Relaxed crystal structures

LiFeRh2 (Fm-3m), relaxed in r2SCAN:
{"group": "Fm-3m", "cell": {"a": 5.865}, "sites": [["Li", "4a", 0, 0, 0], ["Fe", "4b", 0.5, 0.5, 0.5], ["Rh", "8c", 0.25, 0.25, 0.25]]}

LiFe2Pt (F-43m), relaxed in r2SCAN:
{"group": "F-43m", "cell": {"a": 5.874}, "sites": [["Li", "4a", 0, 0, 0], ["Fe", "4b", 0.5, 0.5, 0.5], ["Fe", "4c", 0.25, 0.25, 0.25], ["Pt", "4d", 0.75, 0.75, 0.75]]}

FeRh2H (Immm), relaxed in r2SCAN:
{"group": "Immm", "cell": {"a": 2.697, "b": 8.176, "c": 3.874}, "sites": [["Fe", "2a", 0, 0, 0], ["Rh", "4g", 0, 0.3329, 0], ["H", "2c", 0.5, 0.5, 0]]}

Zr4Fe7Co (P-3m1), relaxed in r2SCAN:
{"group": "P-3m1", "cell": {"a": 5.032, "c": 8.162}, "sites": [["Co", "1a", 0, 0, 0], ["Fe", "1b", 0, 0, 0.5], ["Fe", "6i", 0.8331, 0.1669, 0.2481], ["Zr", "2d", "1/3", "2/3", 0.0599], ["Zr", "2d", "1/3", "2/3", 0.4394]]}
